Relaxed crystal structures

WCu3 (P-3m1), relaxed in r2SCAN:
{"group": "P-3m1", "cell": {"a": 2.654, "c": 8.5}, "sites": [["W", "1a", 0, 0, 0], ["Cu", "1b", 0, 0, 0.5], ["Cu", "2d", "1/3", "2/3", 0.2637]]}

WCu3 (Fm-3m), relaxed in r2SCAN:
{"group": "Fm-3m", "cell": {"a": 5.857}, "sites": [["W", "4a", 0, 0, 0], ["Cu", "4b", 0.5, 0.5, 0.5], ["Cu", "8c", 0.25, 0.25, 0.25]]}

WCu3 (Pbcm), relaxed in r2SCAN:
{"group": "Pbcm", "cell": {"a": 53.315, "b": 4.445, "c": 4.304}, "sites": [["W", "4d", 0.0153, 0.0003, 0.25], ["W", "4d", 0.0454, 0.4998, 0.25], ["W", "4d", 0.0758, 0.0016, 0.25], ["W", "4d", 0.1058, 0.5058, 0.25], ["W", "4d", 0.1354, 0.0393, 0.25], ["Cu", "4d", 0.1636, 0.5673, 0.25], ["Cu", "4d", 0.1864, 0.0757, 0.25], ["Cu", "4d", 0.2101, 0.583, 0.25], ["Cu", "4d", 0.2332, 0.0867, 0.25], ["Cu", "4d", 0.2564, 0.587, 0.25], ["Cu", "4d", 0.2797, 0.0875, 0.25], ["Cu", "4d", 0.3028, 0.5876, 0.25], ["Cu", "4d", 0.3261, 0.0877, 0.25], ["Cu", "4d", 0.3492, 0.5877, 0.25], ["Cu", "4d", 0.3725, 0.0879, 0.25], ["Cu", "4d", 0.3956, 0.5877, 0.25], ["Cu", "4d", 0.4189, 0.0877, 0.25], ["Cu", "4d", 0.442, 0.5878, 0.25], ["Cu", "4d", 0.4653, 0.0878, 0.25], ["Cu", "4d", 0.4884, 0.5878, 0.25]]}

WCu3 (P-1), relaxed in r2SCAN:
{"group": "P-1", "cell": {"a": 2.649, "b": 5.189, "c": 74.625, "alpha": 90.05, "beta": 89.49, "gamma": 96.42}, "sites": [["W", "2i", 0.3714, 0.1251, 0.0152], ["W", "2i", 0.8709, 0.6249, 0.0152], ["W", "2i", 0.1131, 0.3747, 0.0457], ["W", "2i", 0.6138, 0.8751, 0.0457], ["W", "2i", 0.3558, 0.1248, 0.0762], ["W", "2i", 0.8559, 0.6249, 0.0761], ["W", "2i", 0.1007, 0.377, 0.1066], ["W", "2i", 0.5957, 0.8726, 0.1066], ["W", "2i", 0.3403, 0.1249, 0.136], ["W", "2i", 0.8409, 0.6247, 0.1376], ["Cu", "2i", 0.2699, 0.3781, 0.1654], ["Cu", "2i", 0.4025, 0.872, 0.1654], ["Cu", "2i", 0.8293, 0.1252, 0.1891], ["Cu", "2i", 0.8301, 0.6252, 0.1887], ["Cu", "2i", 0.3266, 0.3766, 0.2119], ["Cu", "2i", 0.3209, 0.8739, 0.2119], ["Cu", "2i", 0.8179, 0.1253, 0.2348], ["Cu", "2i", 0.8178, 0.6252, 0.235], ["Cu", "2i", 0.3113, 0.375, 0.258], ["Cu", "2i", 0.3125, 0.8755, 0.258], ["Cu", "2i", 0.806, 0.1252, 0.281], ["Cu", "2i", 0.806, 0.6253, 0.281], ["Cu", "2i", 0.3, 0.3752, 0.3041], ["Cu", "2i", 0.3002, 0.8753, 0.3041], ["Cu", "2i", 0.7942, 0.1252, 0.3271], ["Cu", "2i", 0.7942, 0.6252, 0.3271], ["Cu", "2i", 0.2883, 0.3752, 0.3502], ["Cu", "2i", 0.2882, 0.8752, 0.3502], ["Cu", "2i", 0.7824, 0.1251, 0.3732], ["Cu", "2i", 0.7824, 0.6252, 0.3732], ["Cu", "2i", 0.2766, 0.3752, 0.3963], ["Cu", "2i", 0.2764, 0.875, 0.3963], ["Cu", "2i", 0.7706, 0.1251, 0.4193], ["Cu", "2i", 0.7706, 0.6251, 0.4193], ["Cu", "2i", 0.2646, 0.375, 0.4424], ["Cu", "2i", 0.2648, 0.8751, 0.4424], ["Cu", "2i", 0.7589, 0.1251, 0.4654], ["Cu", "2i", 0.7588, 0.625, 0.4654], ["Cu", "2i", 0.253, 0.375, 0.4885], ["Cu", "2i", 0.2529, 0.875, 0.4885]]}

WCu3 (P-1), relaxed in r2SCAN:
{"group": "P-1", "cell": {"a": 2.669, "b": 5.419, "c": 72.958, "alpha": 91.89, "beta": 90.37, "gamma": 73.93}, "sites": [["W", "2i", 0.2487, 0.1319, 0.0156], ["W", "2i", 0.249, 0.6321, 0.0155], ["W", "2i", 0.747, 0.3961, 0.0466], ["W", "2i", 0.7464, 0.8958, 0.0466], ["W", "2i", 0.244, 0.1599, 0.0776], ["W", "2i", 0.2443, 0.6603, 0.0777], ["W", "2i", 0.7423, 0.4219, 0.1087], ["W", "2i", 0.7419, 0.9267, 0.1088], ["W", "2i", 0.2186, 0.1957, 0.1405], ["W", "2i", 0.2577, 0.6826, 0.1387], ["Cu", "2i", 0.7803, 0.9207, 0.1659], ["Cu", "2i", 0.5675, 0.4756, 0.1704], ["Cu", "2i", 0.1899, 0.1576, 0.1884], ["Cu", "2i", 0.897, 0.7486, 0.1966], ["Cu", "2i", 0.5666, 0.4043, 0.2104], ["Cu", "2i", 0.2566, 1.0192, 0.2205], ["Cu", "2i", 0.9366, 0.6611, 0.2327], ["Cu", "2i", 0.6219, 0.286, 0.2436], ["Cu", "2i", 0.3046, 0.9211, 0.2553], ["Cu", "2i", -0.012, 0.5506, 0.2665], ["Cu", "2i", 0.6715, 0.1836, 0.278], ["Cu", "2i", 0.355, 0.8143, 0.2893], ["Cu", "2i", 0.0387, 0.4465, 0.3008], ["Cu", "2i", 0.722, 0.0776, 0.3121], ["Cu", "2i", 0.4055, 0.7095, 0.3235], ["Cu", "2i", 0.0891, 0.3409, 0.3349], ["Cu", "2i", 0.7726, 0.9727, 0.3463], ["Cu", "2i", 0.4561, 0.6043, 0.3577], ["Cu", "2i", 0.1395, 0.236, 0.3691], ["Cu", "2i", 0.8232, 0.8676, 0.3804], ["Cu", "2i", 0.5065, 0.4993, 0.3918], ["Cu", "2i", 0.1902, 0.1309, 0.4032], ["Cu", "2i", 0.8735, 0.7625, 0.4146], ["Cu", "2i", 0.5572, 0.3942, 0.426], ["Cu", "2i", 0.2406, 0.0259, 0.4374], ["Cu", "2i", 0.9242, 0.6575, 0.4488], ["Cu", "2i", 0.6076, 0.2892, 0.4602], ["Cu", "2i", 0.2912, 0.9208, 0.4715], ["Cu", "2i", 0.9748, 0.5525, 0.4829], ["Cu", "2i", 0.6582, 0.1841, 0.4943]]}

WCu3 (P-3), relaxed in r2SCAN:
{"group": "P-3", "cell": {"a": 4.411, "c": 60.553}, "sites": [["W", "2d", "1/3", "2/3", 0.0075], ["W", "2c", 0, 0, 0.023], ["W", "2d", "2/3", "1/3", 0.0381], ["W", "2d", "1/3", "2/3", 0.0538], ["W", "2c", 0, 0, 0.0688], ["W", "2d", "2/3", "1/3", 0.0845], ["W", "2d", "1/3", "2/3", 0.0996], ["W", "2c", 0, 0, 0.1154], ["W", "2d", "2/3", "1/3", 0.1306], ["W", "2d", "1/3", "2/3", 0.1425], ["Cu", "2c", 0, 0, 0.1615], ["Cu", "2d", "2/3", "1/3", 0.1745], ["Cu", "2d", "1/3", "2/3", 0.1822], ["Cu", "6g", 0.3337, 0.0146, 0.2119], ["Cu", "2c", 0, 0, 0.246], ["Cu", "2d", "1/3", "2/3", 0.2453], ["Cu", "2d", "2/3", "1/3", 0.2458], ["Cu", "6g", 0.6658, -0.0004, 0.2796], ["Cu", "6g", 0.3326, -0.0003, 0.3135], ["Cu", "2c", 0, 0, 0.3474], ["Cu", "2d", "1/3", "2/3", 0.3474], ["Cu", "2d", "2/3", "1/3", 0.3473], ["Cu", "6g", 0.6667, 0.0004, 0.3813], ["Cu", "6g", 0.333, -0.0004, 0.4152], ["Cu", "2c", 0, 0, 0.4491], ["Cu", "2d", "1/3", "2/3", 0.4492], ["Cu", "2d", "2/3", "1/3", 0.4491], ["Cu", "6g", 0.6669, 0.0002, 0.483]]}

WCu3 (P-1), relaxed in r2SCAN:
{"group": "P-1", "cell": {"a": 2.652, "b": 4.39, "c": 87.919, "alpha": 87.44, "beta": 90.77, "gamma": 89.98}, "sites": [["W", "2i", 0.1696, 0.2433, 0.0076], ["W", "2i", 0.5074, 0.7298, 0.0226], ["W", "2i", 0.8458, 0.2163, 0.0377], ["W", "2i", 0.1828, 0.7028, 0.0528], ["W", "2i", 0.5235, 0.1893, 0.0679], ["W", "2i", 0.8584, 0.6759, 0.0828], ["W", "2i", 0.1986, 0.1622, 0.0981], ["W", "2i", 0.5312, 0.649, 0.1129], ["W", "2i", 0.8767, 0.1351, 0.1285], ["W", "2i", 0.2248, 0.6228, 0.1422], ["Cu", "2i", 0.4607, 0.1078, 0.1583], ["Cu", "2i", 0.8281, 0.5984, 0.168], ["Cu", "2i", 0.3534, 0.5588, 0.1906], ["Cu", "2i", 0.8723, 0.0702, 0.1854], ["Cu", "2i", 0.3716, 0.9303, 0.2107], ["Cu", "2i", 0.868, 0.4144, 0.2127], ["Cu", "2i", 0.3795, 0.2464, 0.2351], ["Cu", "2i", 0.8803, 0.7538, 0.2344], ["Cu", "2i", 0.3904, 0.5776, 0.2577], ["Cu", "2i", 0.8903, 0.0748, 0.258], ["Cu", "2i", 0.4008, 0.9021, 0.2809], ["Cu", "2i", 0.9009, 0.403, 0.2808], ["Cu", "2i", 0.4113, 0.2291, 0.3039], ["Cu", "2i", 0.9112, 0.7284, 0.304], ["Cu", "2i", 0.4217, 0.5548, 0.327], ["Cu", "2i", 0.9217, 0.0549, 0.327], ["Cu", "2i", 0.4322, 0.8811, 0.3501], ["Cu", "2i", 0.9321, 0.3808, 0.3501], ["Cu", "2i", 0.4426, 0.2069, 0.3732], ["Cu", "2i", 0.9426, 0.7068, 0.3731], ["Cu", "2i", 0.4531, 0.5328, 0.3962], ["Cu", "2i", 0.953, 0.0328, 0.3962], ["Cu", "2i", 0.4635, 0.8589, 0.4193], ["Cu", "2i", 0.9635, 0.3588, 0.4193], ["Cu", "2i", 0.4739, 0.185, 0.4423], ["Cu", "2i", 0.9739, 0.6849, 0.4423], ["Cu", "2i", 0.4843, 0.511, 0.4654], ["Cu", "2i", 0.9843, 0.011, 0.4654], ["Cu", "2i", 0.4948, 0.837, 0.4885], ["Cu", "2i", 0.9948, 0.337, 0.4885]]}

WCu3 (P-1), relaxed in r2SCAN:
{"group": "P-1", "cell": {"a": 2.666, "b": 10.577, "c": 36.18, "alpha": 94.51, "beta": 91.16, "gamma": 83.46}, "sites": [["W", "2i", 0.124, 0.1254, 0.0002], ["W", "2i", 0.374, 0.3753, 0.0001], ["W", "2i", 0.7582, 0.2669, 0.0627], ["W", "2i", 0.0127, 0.5163, 0.0626], ["W", "2i", 0.2625, 0.7663, 0.062], ["W", "2i", 0.5073, 0.0162, 0.0621], ["W", "2i", 0.1267, 0.1583, 0.1243], ["W", "2i", 0.3992, 0.4077, 0.1258], ["W", "2i", 0.6655, 0.6568, 0.124], ["W", "2i", 0.8904, 0.908, 0.1238], ["Cu", "2i", 0.28, 0.6157, 0.1866], ["Cu", "2i", 0.6914, 0.8164, 0.1861], ["Cu", "2i", 0.1742, 0.0235, 0.1858], ["Cu", "2i", 0.5627, 0.2254, 0.187], ["Cu", "2i", -0.0823, 0.4218, 0.1894], ["Cu", "2i", 0.7977, 0.6895, 0.244], ["Cu", "2i", 0.2018, 0.8899, 0.2431], ["Cu", "2i", 0.6269, 0.0899, 0.2435], ["Cu", "2i", 0.0295, 0.2893, 0.2449], ["Cu", "2i", 0.4117, 0.4902, 0.2458], ["Cu", "2i", 0.2939, 0.759, 0.3007], ["Cu", "2i", 0.6956, 0.9582, 0.3003], ["Cu", "2i", 0.1033, 0.158, 0.3009], ["Cu", "2i", 0.505, 0.3587, 0.3018], ["Cu", "2i", 0.8987, 0.5599, 0.302], ["Cu", "2i", 0.7832, 0.8277, 0.3576], ["Cu", "2i", 0.184, 0.0272, 0.3575], ["Cu", "2i", 0.5864, 0.2273, 0.358], ["Cu", "2i", -0.0132, 0.428, 0.3584], ["Cu", "2i", 0.3847, 0.6284, 0.3584], ["Cu", "2i", 0.2706, 0.8965, 0.4146], ["Cu", "2i", 0.6711, 0.0962, 0.4146], ["Cu", "2i", 0.0716, 0.2965, 0.4148], ["Cu", "2i", 0.4714, 0.4971, 0.415], ["Cu", "2i", 0.8707, 0.6972, 0.415], ["Cu", "2i", 0.7569, 0.9655, 0.4715], ["Cu", "2i", 0.1571, 0.1653, 0.4714], ["Cu", "2i", 0.5573, 0.3654, 0.4715], ["Cu", "2i", 0.9572, 0.5657, 0.4717], ["Cu", "2i", 0.357, 0.7658, 0.4718]]}

WCu3 (P1), relaxed in r2SCAN:
{"group": "P1", "cell": {"a": 4.42, "b": 4.42, "c": 60.05, "alpha": 88.59, "beta": 92.81, "gamma": 119.99}, "sites": [["W", "1a", 0, 0, 0.0016], ["W", "1a", 0.6773, 0.3331, 0.0176], ["W", "1a", 0.3539, 0.6664, 0.0325], ["W", "1a", 0.0305, -0.0003, 0.0473], ["W", "1a", 0.7076, 0.333, 0.0631], ["W", "1a", 0.3846, 0.6663, 0.0786], ["W", "1a", 0.0613, -0.0004, 0.0937], ["W", "1a", 0.7385, 0.3329, 0.1094], ["W", "1a", 0.4153, 0.6662, 0.1247], ["W", "1a", 0.0924, -0.0005, 0.1403], ["W", "1a", 0.7692, 0.3327, 0.1555], ["W", "1a", 0.4462, 0.6661, 0.1711], ["W", "1a", 0.123, -0.0007, 0.1864], ["W", "1a", 0.8001, 0.3327, 0.202], ["W", "1a", 0.4769, 0.666, 0.2172], ["W", "1a", 0.154, -0.0008, 0.2328], ["W", "1a", 0.8311, 0.3325, 0.2486], ["W", "1a", 0.507, 0.6658, 0.2625], ["W", "1a", 0.1855, -0.0008, 0.2802], ["W", "1a", 0.8613, 0.3325, 0.294], ["Cu", "1a", 0.5342, 0.6658, 0.3034], ["Cu", "1a", -0.0966, 0.0142, 0.3336], ["Cu", "1a", 0.5533, 0.3167, 0.3336], ["Cu", "1a", 0.2059, 0.6669, 0.3336], ["Cu", "1a", 0.2441, -0.0007, 0.3684], ["Cu", "1a", -0.0895, 0.3326, 0.368], ["Cu", "1a", 0.5769, 0.6661, 0.3675], ["Cu", "1a", 0.6012, -0.001, 0.4021], ["Cu", "1a", -0.0684, 0.6649, 0.4021], ["Cu", "1a", 0.2671, 0.3345, 0.4021], ["Cu", "1a", -0.043, -0.0009, 0.4363], ["Cu", "1a", 0.6216, 0.3321, 0.4363], ["Cu", "1a", 0.2898, 0.6674, 0.4363], ["Cu", "1a", 0.3123, -0.0004, 0.4706], ["Cu", "1a", -0.0212, 0.3329, 0.4704], ["Cu", "1a", 0.6456, 0.6664, 0.4705], ["Cu", "1a", 0.6689, -0.0002, 0.5047], ["Cu", "1a", 0.0014, 0.6659, 0.5047], ["Cu", "1a", 0.335, 0.3334, 0.5047], ["Cu", "1a", 0.0249, -0.0005, 0.5389], ["Cu", "1a", 0.6906, 0.3328, 0.5389], ["Cu", "1a", 0.3582, 0.667, 0.5389], ["Cu", "1a", 0.3807, -0.0003, 0.5731], ["Cu", "1a", 0.0473, 0.3331, 0.573], ["Cu", "1a", 0.7141, 0.6666, 0.5731], ["Cu", "1a", 0.737, -0.0001, 0.6072], ["Cu", "1a", 0.07, 0.6664, 0.6072], ["Cu", "1a", 0.4034, 0.3334, 0.6072], ["Cu", "1a", 0.0932, -0.0001, 0.6414], ["Cu", "1a", 0.7594, 0.3331, 0.6414], ["Cu", "1a", 0.4263, 0.6669, 0.6414], ["Cu", "1a", 0.4492, -0.0001, 0.6756], ["Cu", "1a", 0.1156, 0.3332, 0.6756], ["Cu", "1a", 0.7824, 0.6668, 0.6756], ["Cu", "1a", 0.8052, 0, 0.7098], ["Cu", "1a", 0.1385, 0.6666, 0.7098], ["Cu", "1a", 0.4719, 0.3334, 0.7098], ["Cu", "1a", 0.1614, -0.0001, 0.744], ["Cu", "1a", 0.828, 0.3335, 0.744], ["Cu", "1a", 0.4946, 0.6668, 0.744], ["Cu", "1a", 0.5176, 0, 0.7782], ["Cu", "1a", 0.1839, 0.3333, 0.7781], ["Cu", "1a", 0.8508, 0.6669, 0.7781], ["Cu", "1a", 0.8735, 0.0001, 0.8123], ["Cu", "1a", 0.2069, 0.6668, 0.8123], ["Cu", "1a", 0.5402, 0.3334, 0.8124], ["Cu", "1a", 0.2293, -0.0006, 0.8465], ["Cu", "1a", 0.897, 0.3337, 0.8465], ["Cu", "1a", 0.5628, 0.6673, 0.8465], ["Cu", "1a", 0.5863, 0.0019, 0.8807], ["Cu", "1a", 0.2538, 0.3329, 0.8807], ["Cu", "1a", 0.9174, 0.6655, 0.8807], ["Cu", "1a", 0.9417, 0.0001, 0.9146], ["Cu", "1a", 0.2749, 0.6667, 0.9144], ["Cu", "1a", 0.6091, 0.3334, 0.9157], ["Cu", "1a", 0.9886, 0.3332, 0.9491], ["Cu", "1a", 0.6315, 0.6907, 0.9491], ["Cu", "1a", 0.274, -0.0239, 0.9491], ["Cu", "1a", 0.6503, 0.3337, 0.9778], ["Cu", "1a", 0.3233, 0.6669, 0.987]]}

WCu3 (P21), relaxed in r2SCAN:
{"group": "P2_1", "cell": {"a": 2.655, "b": 4.367, "c": 52.805, "beta": 90.14}, "sites": [["W", "2a", 0.0023, 0.0003, 0.4625], ["W", "2a", 0.0019, 0.5002, 0.387], ["W", "2a", 0.2977, 0.5, 0.6385], ["W", "2a", 0.3321, 0.0003, 0.5628], ["W", "2a", 0.3325, 0.5003, 0.4874], ["W", "2a", 0.3452, 0.0002, 0.412], ["Cu", "2a", 0.2388, 0.9946, 0.3145], ["Cu", "2a", 0.2231, 0.9892, 0.696], ["Cu", "2a", 0.2359, 0.7393, 0.7701], ["Cu", "2a", 0.2389, 0.0931, 0.8076], ["Cu", "2a", 0.2414, 0.4398, 0.8464], ["Cu", "2a", 0.2455, 0.1369, 0.923], ["Cu", "2a", 0.2429, 0.7892, 0.8846], ["Cu", "2a", 0.2406, 0.3968, 0.7287], ["Cu", "2a", 0.2478, 0.4863, 0.9615], ["Cu", "2a", 0.2499, 0.1363, 0], ["Cu", "2a", 0.2547, 0.1368, 0.077], ["Cu", "2a", 0.2524, 0.4859, 0.0385], ["Cu", "2a", 0.2565, 0.7884, 0.1153], ["Cu", "2a", 0.2593, 0.4405, 0.1539], ["Cu", "2a", 0.262, 0.7471, 0.2313], ["Cu", "2a", 0.261, 0.09, 0.1919], ["Cu", "2a", 0.2685, 0.3829, 0.2671], ["Cu", "2a", 0.2956, 0.4996, 0.3416]]}
